Relaxed surfaces of Tl2AgAuGe2Te6 (C2/c)

Miller indices refer to the conventional cell with roughly a = 12.2 Å, b = 12.2 Å, c = 21.5 Å, beta = 90.3°. A slab's termination, or an adsorbate's site, needn't be the most stable one. Unless it was free, the lattice is the bulk crystal's, which may come from another functional.

A (110) slab (8 Ag, 8 Au, 16 Ge, 48 Te and 16 Tl atoms), relaxed in r2SCAN with the first 48 atoms held:
96
Lattice="8.6637 0 0 0.3463 21.4593 0 0 0 30.5785" pbc="T T F"
Te 7.112 3.159 11.597
Te 1.749 13.858 11.562
Te 7.467 18.166 11.649
Te 1.711 7.407 11.695
Te 7.485 10.618 11.721
Te 1.705 21.366 11.721
Tl 4.33 1.744 13.094
Ge 8.656 1.712 13.103
Ag 7.459 5.322 13.127
Ge 8.855 12.44 13.072
Tl 4.492 12.474 13.105
Au 7.332 16.048 13.124
Au 1.683 5.272 13.153
Tl 4.524 8.845 13.173
Ge 0.161 8.879 13.205
Ag 1.557 15.998 13.151
Ge 0.36 19.607 13.175
Tl 4.685 19.575 13.184
Te 1.548 3.153 14.629
Te 1.531 10.701 14.557
Te 7.304 13.912 14.582
Te 7.656 21.412 14.556
Te 7.267 7.461 14.716
Te 1.903 18.161 14.68
Te 5.829 3.204 15.884
Au 4.405 5.362 15.876
Te 3.017 13.957 15.863
Te 2.964 7.506 15.975
Te 6.204 18.211 15.95
Te 5.924 10.708 16.115
Te 3.26 21.419 16.115
Ag 4.581 16.101 16.176
Ge 4.498 12.512 17.431
Tl 0.269 12.697 17.426
Tl 0.359 19.49 17.406
Ge 4.294 1.782 17.457
Tl 8.651 1.969 17.534
Tl 8.741 8.762 17.514
Ge 4.512 8.948 17.509
Ge 4.716 19.678 17.483
Te 5.75 0.041 18.825
Ag 4.429 5.358 18.765
Te 3.086 10.751 18.825
Te 2.806 3.248 18.99
Te 6.046 13.953 18.965
Te 5.993 7.502 19.078
Au 4.605 16.097 19.064
Te 3.181 18.256 19.056
Te 5.653 2.984 7.188
Te 3.228 13.741 7.155
Te 6.048 18.177 7.226
Te 3.113 7.464 7.278
Au 4.398 5.23 7.391
Te 6.063 10.578 7.566
Te 3.128 21.274 7.565
Ag 4.63 15.956 7.7
Ge 4.201 1.637 8.828
Ge 4.611 12.384 8.809
Tl 0.503 12.64 8.773
Tl 8.802 19.311 8.823
Ge 4.624 19.533 8.844
Tl 8.521 1.909 8.898
Ge 4.601 8.818 8.873
Tl 0.187 8.592 8.959
Ag 4.402 5.222 10.241
Te 3.15 10.622 10.188
Te 6.042 21.352 10.184
Te 2.744 3.113 10.39
Te 6.131 13.841 10.364
Te 3.132 18.075 10.435
Te 6.04 7.343 10.465
Au 4.634 15.956 10.551
Te 7.015 3.292 20.235
Te 1.85 13.977 20.192
Te 1.288 0.033 20.289
Te 1.797 7.532 20.315
Te 7.545 10.75 20.287
Te 7.361 18.307 20.263
Au 1.641 5.314 21.65
Ag 7.435 5.565 21.601
Au 7.344 16.092 21.608
Ag 1.57 16.259 21.569
Ge 8.592 1.834 21.708
Tl 4.216 1.867 21.65
Tl 4.657 8.958 21.742
Ge 0.254 12.562 21.68
Tl 4.617 12.589 21.653
Tl 4.526 19.684 21.747
Ge 0.21 9.003 21.802
Ge 8.955 19.735 21.779
Te 7.329 0.085 23.194
Te 1.453 3.265 23.214
Te 1.502 10.819 23.191
Te 7.4 14.028 23.161
Te 7.342 7.619 23.303
Te 1.809 18.31 23.256

A (110) slab (8 Ag, 8 Au, 16 Ge, 48 Te and 16 Tl atoms), relaxed in r2SCAN with the first 66 atoms held:
96
Lattice="8.6637 0 0 0.3463 21.4593 0 0 0 33.2684" pbc="T T F"
Te 7.112 3.159 11.597
Te 1.749 13.858 11.562
Te 7.467 18.166 11.649
Te 1.711 7.407 11.695
Te 7.485 10.618 11.721
Te 1.705 21.366 11.721
Tl 4.33 1.744 13.094
Ge 8.656 1.712 13.103
Ag 7.459 5.322 13.127
Ge 8.855 12.44 13.072
Tl 4.492 12.474 13.105
Au 7.332 16.048 13.124
Au 1.683 5.272 13.153
Tl 4.524 8.845 13.173
Ge 0.161 8.879 13.205
Ag 1.557 15.998 13.151
Ge 0.36 19.607 13.175
Tl 4.685 19.575 13.184
Te 1.548 3.153 14.629
Te 1.531 10.701 14.557
Te 7.304 13.912 14.582
Te 7.656 21.412 14.556
Te 7.267 7.461 14.716
Te 1.903 18.161 14.68
Te 5.829 3.204 15.884
Au 4.405 5.362 15.876
Te 3.017 13.957 15.863
Te 2.964 7.506 15.975
Te 6.204 18.211 15.95
Te 5.924 10.708 16.115
Te 3.26 21.419 16.115
Ag 4.581 16.101 16.176
Ge 4.498 12.512 17.431
Tl 0.269 12.697 17.426
Tl 0.359 19.49 17.406
Ge 4.294 1.782 17.457
Tl 8.651 1.969 17.534
Tl 8.741 8.762 17.514
Ge 4.512 8.948 17.509
Ge 4.716 19.678 17.483
Te 5.75 0.041 18.825
Ag 4.429 5.358 18.765
Te 3.086 10.751 18.825
Te 2.806 3.248 18.99
Te 6.046 13.953 18.965
Te 5.993 7.502 19.078
Au 4.605 16.097 19.064
Te 3.181 18.256 19.056
Te 1.743 13.998 20.224
Te 7.107 3.299 20.26
Te 7.462 18.306 20.311
Te 1.354 0.047 20.384
Te 1.706 7.547 20.358
Te 7.479 10.758 20.383
Ge 8.849 12.58 21.735
Tl 4.324 1.884 21.756
Ge 8.65 1.852 21.765
Au 1.678 5.412 21.816
Ag 7.453 5.462 21.789
Tl 4.518 8.985 21.835
Tl 4.486 12.614 21.767
Ag 1.551 16.137 21.813
Au 7.327 16.188 21.787
Ge 0.354 19.747 21.838
Tl 4.68 19.715 21.846
Ge 0.155 9.019 21.868
Te 3.194 13.722 7.213
Te 5.619 2.956 7.294
Te 3.089 7.441 7.326
Te 6.074 18.093 7.436
Au 4.358 5.197 7.473
Te 6.027 10.558 7.621
Te 3.103 21.218 7.662
Ag 4.499 15.986 7.779
Tl 0.465 12.658 8.77
Tl 8.486 1.543 8.911
Ge 4.162 1.577 8.904
Tl 0.158 8.553 8.949
Ge 4.565 8.798 8.925
Ge 4.582 12.375 8.864
Ge 4.616 19.48 8.947
Te 3.115 10.606 10.239
Ag 4.407 5.15 10.311
Te 6.014 21.337 10.269
Te 2.686 3.08 10.436
Te 6.115 13.818 10.422
Te 6.008 7.318 10.518
Te 3.116 18.06 10.562
Au 4.65 15.964 10.658
Te 7.36 0.062 23.28
Te 1.52 3.282 23.293
Te 1.445 10.859 23.269
Te 7.342 14.054 23.294
Te 7.279 7.625 23.365
Te 1.83 18.273 23.408
Tl 7.567 17.471 24.39

A (111) slab (8 Ag, 8 Au, 16 Ge, 48 Te and 16 Tl atoms), relaxed in r2SCAN:
96
Lattice="8.6637 0 0 0.3519 23.0121 0 0 0 31.0836" pbc="T T F"
Te 5.464 9.719 7.085
Te 1.672 21.207 7.273
Au 4.299 11.773 8.126
Tl 3.94 18.775 8.157
Tl 7.996 7.552 8.283
Te 5.221 5.702 8.393
Ge 4.334 8.001 8.519
Te 1.012 17.165 8.478
Ge 0.3 19.533 8.516
Te 7.175 2.254 8.93
Te 3.03 13.872 8.913
Ag 1.408 22.659 9.506
Au 7.22 22.805 9.656
Te 7.027 20.246 10.01
Te 1.273 5.198 10.2
Te 2.568 8.707 10.188
Te 5.949 16.623 10.344
Ag 4.124 10.801 10.825
Tl 8.834 14.324 10.83
Tl 4.421 2.995 10.875
Ge 8.651 3.011 10.912
Ge 4.512 14.487 10.932
Te 3.11 19.767 11.216
Te 7.101 8.273 11.39
Te 1.592 1.117 11.68
Te 5.973 12.51 11.764
Tl 4.322 6.378 12.009
Tl 8.936 18.024 12.006
Ge 8.629 6.333 12.196
Ge 4.507 17.812 12.205
Ag 4.651 21.631 12.352
Te 3.063 15.67 12.823
Te 5.864 0.708 12.92
Te 7.285 4.155 12.89
Te 1.715 12.158 13.021
Au 1.723 9.615 13.537
Ag 7.506 9.73 13.589
Te 1.575 7.092 14.109
Te 6.088 18.597 14.125
Te 7.494 15.09 14.181
Te 2.926 3.586 14.25
Tl 0.065 1.287 14.722
Ge 4.381 1.474 14.909
Tl 4.571 12.915 14.898
Ge 8.837 12.954 14.989
Au 4.666 20.557 15.035
Te 5.786 6.719 15.227
Te 1.711 18.206 15.19
Te 7.316 11.068 15.893
Te 3.241 22.556 15.857
Au 4.36 8.718 16.048
Ge 8.854 16.32 16.095
Ge 4.294 4.789 16.174
Tl 4.456 16.359 16.186
Tl 8.61 4.976 16.361
Te 5.749 2.676 16.833
Te 1.533 14.184 16.902
Te 2.939 10.678 16.959
Te 7.452 22.183 16.975
Ag 1.521 19.544 17.494
Au 7.304 19.66 17.547
Te 7.312 17.117 18.063
Te 1.39 2.108 18.194
Te 2.811 5.554 18.164
Te 5.964 13.605 18.26
Ag 4.376 7.644 18.732
Ge 4.52 11.462 18.879
Ge 0.398 22.942 18.887
Tl 8.754 11.251 19.078
Tl 4.705 22.897 19.075
Te 3.054 16.765 19.32
Te 7.083 5.145 19.404
Te 1.926 21.002 19.694
Te 5.917 9.508 19.868
Tl 4.254 3.267 20.209
Ge 8.687 3.252 20.172
Ge 4.515 14.787 20.152
Tl 8.857 14.951 20.254
Ag 4.903 18.474 20.259
Te 3.078 12.652 20.739
Te 7.402 1.065 20.884
Te 6.459 20.568 20.896
Te 2 9.029 21.074
Au 1.807 6.47 21.428
Ag 7.618 6.616 21.577
Te 1.5 4.008 22.154
Te 5.997 15.402 22.171
Ge 8.727 9.742 22.568
Te 8.015 12.109 22.606
Ge 4.693 21.274 22.564
Te 3.454 0.561 22.691
Tl 1.031 21.723 22.801
Tl 5.087 10.5 22.927
Au 4.728 17.502 22.958
Te 7.355 8.068 23.811
Te 3.563 19.556 23.998
